Relaxed structures: P-31m Li2ZrF6(10-10) on I41/a CaMoO4(101)

3 cells of Li2ZrF6(10-10) on 2 of CaMoO4(101), with [1-21-3] along [11-1]; the film is strained by +0.2% and −4.6% in the plane and +1.7% along its normal. The learned potential PET-MAD placed the film on the substrate, for up to three pairs of terminations. DFT then relaxed up to 6 Å on each side of the interface, with the rest of the substrate held and the rest of the film rigid, and the same atoms of each slab alone.

The interface (16 Ca, 90 F, 30 Li, 16 Mo, 64 O and 15 Zr atoms), relaxed in r2SCAN+rVV10:
231
Lattice="-2.6046 6.2236 0 -7.8138 -6.2236 0 0 0 53.76" pbc="T T F"
O -6.285 -0.544 6.937
O -1.076 -0.544 6.937
O -4.59 -2.791 7.342
O -1.985 3.433 7.342
Ca -7.762 1.229 7.363
Ca -2.553 1.229 7.363
O -7.112 -3.712 7.854
O -4.507 2.511 7.854
Mo -5.248 -1.352 8.106
Mo -2.643 4.871 8.106
O -9.064 -0.278 8.445
O -3.855 -0.278 8.445
O -6.457 1.038 9.19
O -1.248 1.038 9.19
Mo -7.802 -3.948 9.446
Mo -5.198 2.276 9.446
O -6.082 -1.74 9.648
O -3.478 4.484 9.648
O -8.637 -2.554 10.17
O -3.428 -2.554 10.17
O -6.493 -4.505 10.517
O -3.889 1.719 10.517
Ca -7.822 -0.345 10.605
Ca -2.613 -0.345 10.605
Ca -5.214 -2.868 11.76
O -6.466 1.324 11.849
O -1.257 1.324 11.849
Ca -2.609 3.356 11.76
O -9.619 -0.634 12.224
O -4.41 -0.634 12.224
O -7.015 -1.442 12.597
O -4.41 4.781 12.597
Mo -7.814 -5.45 12.965
Mo -5.209 0.773 12.965
O -6.552 -4.237 13.286
O -3.947 1.987 13.286
O -9.076 -3.007 13.827
O -3.866 -3.007 13.827
Mo -7.814 -1.793 14.148
Mo -2.605 -1.793 14.148
O -6.008 0.422 14.516
O -0.799 0.422 14.516
O -8.613 -0.386 14.889
O -3.404 -0.386 14.889
O -6.552 -2.338 15.279
Ca -7.814 1.863 15.331
Ca -2.605 1.864 15.331
O -3.947 3.886 15.279
Ca -5.209 -0.703 16.514
Ca -2.605 5.52 16.514
O -9.076 -2.725 16.565
O -3.866 -2.725 16.565
O -7.015 -4.677 16.955
O -4.41 1.546 16.955
O -7.015 0.738 17.328
O -1.805 0.738 17.328
Mo -7.814 -3.27 17.696
Mo -5.209 2.954 17.696
O -6.552 -2.057 18.017
O -3.947 4.167 18.017
O -9.076 -0.827 18.558
O -3.866 -0.827 18.558
Mo -7.814 0.387 18.879
Mo -2.605 0.387 18.879
O -8.613 -3.621 19.247
O -6.008 2.603 19.247
O -6.008 -4.43 19.62
O -3.404 1.794 19.62
O -6.551 -0.164 19.997
O -1.356 -0.159 20.002
Ca -5.194 -2.191 20.095
Ca -2.618 4.044 20.058
Ca -7.836 -4.726 21.22
Ca -5.211 1.479 21.229
O -9.136 -0.548 21.298
O -3.912 -0.596 21.474
O -7.005 -2.503 21.649
O -4.417 3.738 21.678
O -1.801 2.888 22.034
O -4.323 -3.348 22.169
Mo -7.841 -1.111 22.384
Mo -2.601 -1.136 22.545
O -6.622 0.156 22.681
O -1.433 0.187 22.712
O -6.608 -4.794 23.341
O -4.043 1.492 23.351
Mo -2.707 2.651 23.557
Mo -5.207 -3.734 23.669
O -8.582 -1.4 23.944
O -3.415 4.155 24.134
O -3.322 -1.334 24.175
O -5.87 -2.262 24.31
Ca -5.283 -0.042 24.574
Ca -0.046 0.022 24.59
O -1.655 2.027 24.824
O -6.805 1.712 24.923
Li -2.92 -1.486 26.241
Li -8.973 -3.257 26.444
F -3.955 0.512 26.463
F -7.903 -5.103 26.641
F -6.343 -0.719 26.624
F -4.534 3.205 26.551
F -2.109 4.831 26.562
Li -7.339 1.123 26.695
F -5.831 -3.596 26.776
F -4.055 -1.815 27.857
F -1.814 -0.595 27.897
F -7.982 -2.543 28.008
Zr -4.182 1.871 27.964
F -2.234 2.295 27.95
Zr -6.027 -2.131 28.067
F -8.346 0.259 28.113
F -6.159 1.565 28.073
Zr -10.291 -0.195 28.157
Li -2.93 -1.246 29.381
F -3.919 0.462 29.406
F -4.472 3.3 29.39
F -7.992 -4.943 29.492
F -5.698 -3.539 29.504
Li -9.011 -3.287 29.477
F -6.258 -0.767 29.544
Li -7.257 0.961 29.532
F -2.207 4.603 29.537
Li -6.829 -4.264 30.919
F -7.874 -2.591 30.941
F -4.034 -1.865 30.922
F -1.774 -0.507 30.916
Li -5.063 -0.144 30.906
F -8.422 0.235 30.95
F -6.099 1.566 30.948
F -2.347 2.274 30.929
Li -3.387 3.964 30.918
F -7.911 -4.962 32.37
F -5.747 -3.632 32.369
Zr -8.131 -1.185 32.37
F -6.175 -0.813 32.37
F -4.01 0.517 32.369
Zr -2.054 0.889 32.37
Zr -6.395 2.964 32.37
F -4.439 3.337 32.37
F -2.274 4.666 32.369
Li -6.829 -4.297 33.826
F -7.855 -2.592 33.8
F -4.073 -1.855 33.801
F -1.777 -0.518 33.8
Li -5.093 -0.148 33.826
F -8.414 0.22 33.801
F -6.118 1.557 33.8
F -2.337 2.295 33.801
Li -3.357 4.001 33.826
Li -9.001 -3.261 35.234
Li -2.923 -1.186 35.234
Li -7.264 0.888 35.234
F -7.98 -4.967 35.257
F -5.683 -3.629 35.259
F -6.244 -0.818 35.257
F -3.947 0.52 35.259
F -4.507 3.332 35.257
F -2.211 4.669 35.259
F -7.917 -2.595 36.69
Zr -5.961 -2.222 36.69
F -4.005 -1.85 36.691
F -1.84 -0.52 36.69
Zr -10.302 -0.148 36.69
F -8.346 0.225 36.691
F -6.181 1.554 36.69
Zr -4.224 1.927 36.69
F -2.268 2.299 36.691
F -7.98 -4.966 38.121
F -5.684 -3.63 38.121
Li -9 -3.259 38.146
Li -2.922 -1.185 38.146
F -6.244 -0.817 38.121
F -3.948 0.519 38.121
Li -7.263 0.89 38.146
F -4.508 3.332 38.121
F -2.211 4.668 38.121
Li -6.83 -4.298 39.555
F -7.854 -2.592 39.579
F -4.073 -1.855 39.578
F -1.776 -0.517 39.579
Li -5.094 -0.149 39.555
F -8.414 0.22 39.578
F -6.117 1.557 39.579
F -2.337 2.294 39.578
Li -3.357 4 39.555
F -7.911 -4.962 41.011
F -5.747 -3.632 41.01
Zr -8.131 -1.185 41.011
F -6.175 -0.813 41.011
F -4.01 0.517 41.01
Zr -2.054 0.889 41.011
Zr -6.395 2.964 41.011
F -4.439 3.337 41.011
F -2.274 4.666 41.01
F -7.864 -2.589 42.445
F -4.066 -1.859 42.447
F -1.787 -0.515 42.445
F -8.407 0.216 42.447
F -6.128 1.56 42.445
F -2.329 2.291 42.447
Li -6.829 -4.296 42.48
Li -5.093 -0.147 42.48
Li -3.357 4.002 42.48
F -7.971 -4.978 43.941
F -5.692 -3.617 43.941
Li -9.003 -3.259 43.861
Li -2.925 -1.184 43.861
F -6.234 -0.829 43.941
F -3.956 0.532 43.941
Li -7.266 0.89 43.861
F -4.498 3.32 43.941
F -2.219 4.681 43.941
F -7.912 -2.643 45.348
F -1.834 -0.569 45.348
F -6.175 1.506 45.348
Zr -5.963 -2.222 45.39
F -4.014 -1.803 45.352
Zr -10.304 -0.147 45.39
F -8.355 0.271 45.352
Zr -4.227 1.928 45.39
F -2.278 2.346 45.352
Li -9 -3.257 46.69
Li -2.923 -1.183 46.69
Li -7.264 0.892 46.69
F -8.119 -5 46.808
F -5.549 -3.596 46.809
F -6.383 -0.85 46.808
F -3.812 0.553 46.809
F -4.646 3.299 46.808
F -2.076 4.702 46.809

The strained slab of P-31m Li2ZrF6(10-10) alone (90 F, 30 Li and 15 Zr atoms), relaxed in r2SCAN+rVV10:
135
Lattice="-2.6046 6.2236 0 -7.8138 -6.2236 0 0 0 33.6" pbc="T T F"
F -8.113 -4.998 6.69
F -5.56 -3.595 6.69
F -6.378 -0.849 6.69
F -3.823 0.553 6.69
F -4.641 3.299 6.69
F -2.087 4.703 6.69
Li -9.006 -3.258 6.797
Li -2.929 -1.185 6.797
Li -7.271 0.892 6.796
F -7.917 -2.641 8.143
Zr -5.968 -2.221 8.104
F -4.018 -1.804 8.143
F -1.84 -0.567 8.143
Zr -10.309 -0.147 8.104
F -8.359 0.271 8.142
F -6.181 1.508 8.143
Zr -4.231 1.927 8.104
F -2.282 2.345 8.142
F -7.98 -4.977 9.556
F -5.692 -3.616 9.555
Li -9.006 -3.26 9.627
Li -2.929 -1.186 9.628
F -6.243 -0.827 9.556
F -3.956 0.532 9.555
Li -7.27 0.89 9.627
F -4.506 3.321 9.556
F -2.22 4.681 9.555
Li -6.835 -4.296 11.005
F -7.866 -2.59 11.049
F -4.069 -1.855 11.049
F -1.788 -0.516 11.049
Li -5.098 -0.147 11.005
F -8.41 0.22 11.049
F -6.129 1.559 11.049
F -2.332 2.295 11.049
Li -3.362 4.002 11.005
F -7.917 -4.961 12.48
F -5.752 -3.632 12.479
Zr -8.136 -1.185 12.479
F -6.18 -0.812 12.48
F -4.016 0.517 12.479
Zr -2.059 0.889 12.479
Zr -6.4 2.964 12.479
F -4.444 3.337 12.48
F -2.279 4.667 12.479
Li -6.834 -4.296 13.935
F -7.86 -2.592 13.91
F -4.079 -1.854 13.911
F -1.782 -0.518 13.91
Li -5.098 -0.147 13.935
F -8.42 0.22 13.911
F -6.123 1.557 13.91
F -2.342 2.295 13.911
Li -3.362 4.002 13.935
Li -9.006 -3.26 15.344
Li -2.928 -1.186 15.344
Li -7.269 0.889 15.344
F -7.985 -4.966 15.367
F -5.688 -3.629 15.369
F -6.249 -0.817 15.367
F -3.952 0.52 15.369
F -4.512 3.332 15.367
F -2.216 4.669 15.369
F -7.922 -2.594 16.799
Zr -5.966 -2.222 16.8
F -4.01 -1.85 16.8
F -1.845 -0.52 16.799
Zr -10.307 -0.148 16.8
F -8.351 0.225 16.8
F -6.186 1.555 16.799
Zr -4.23 1.927 16.8
F -2.273 2.3 16.8
F -7.985 -4.966 18.231
F -5.689 -3.629 18.231
F -6.249 -0.817 18.231
F -3.953 0.52 18.231
F -4.513 3.332 18.231
F -2.216 4.669 18.231
Li -9.005 -3.259 18.256
Li -2.928 -1.185 18.256
Li -7.269 0.89 18.256
Li -6.835 -4.298 19.664
F -7.859 -2.592 19.689
F -4.078 -1.855 19.688
F -1.781 -0.517 19.689
Li -5.099 -0.149 19.664
F -8.419 0.22 19.688
F -6.122 1.557 19.689
F -2.342 2.294 19.688
Li -3.362 4 19.664
F -7.917 -4.961 21.121
F -5.752 -3.632 21.12
Zr -8.136 -1.185 21.12
F -6.18 -0.812 21.121
F -4.016 0.517 21.12
Zr -2.059 0.889 21.12
Zr -6.4 2.964 21.12
F -4.444 3.337 21.121
F -2.279 4.667 21.12
Li -6.835 -4.296 22.59
F -7.869 -2.589 22.555
F -4.071 -1.858 22.556
F -1.792 -0.515 22.555
Li -5.098 -0.147 22.59
F -8.412 0.216 22.556
F -6.133 1.56 22.555
F -2.334 2.291 22.556
Li -3.362 4.002 22.59
Li -9.008 -3.258 23.971
Li -2.93 -1.184 23.971
Li -7.271 0.891 23.971
F -7.976 -4.978 24.051
F -5.697 -3.617 24.051
F -6.239 -0.829 24.051
F -3.961 0.532 24.051
F -4.503 3.32 24.051
F -2.224 4.681 24.051
F -7.917 -2.643 25.458
Zr -5.968 -2.221 25.5
F -4.02 -1.803 25.462
F -1.839 -0.569 25.458
Zr -10.309 -0.147 25.5
F -8.36 0.271 25.462
F -6.18 1.506 25.458
Zr -4.232 1.928 25.5
F -2.283 2.346 25.462
Li -9.005 -3.257 26.799
Li -2.928 -1.182 26.799
Li -7.269 0.892 26.799
F -8.124 -4.999 26.918
F -5.554 -3.596 26.918
F -6.388 -0.85 26.918
F -3.817 0.553 26.918
F -4.652 3.299 26.918
F -2.081 4.702 26.918
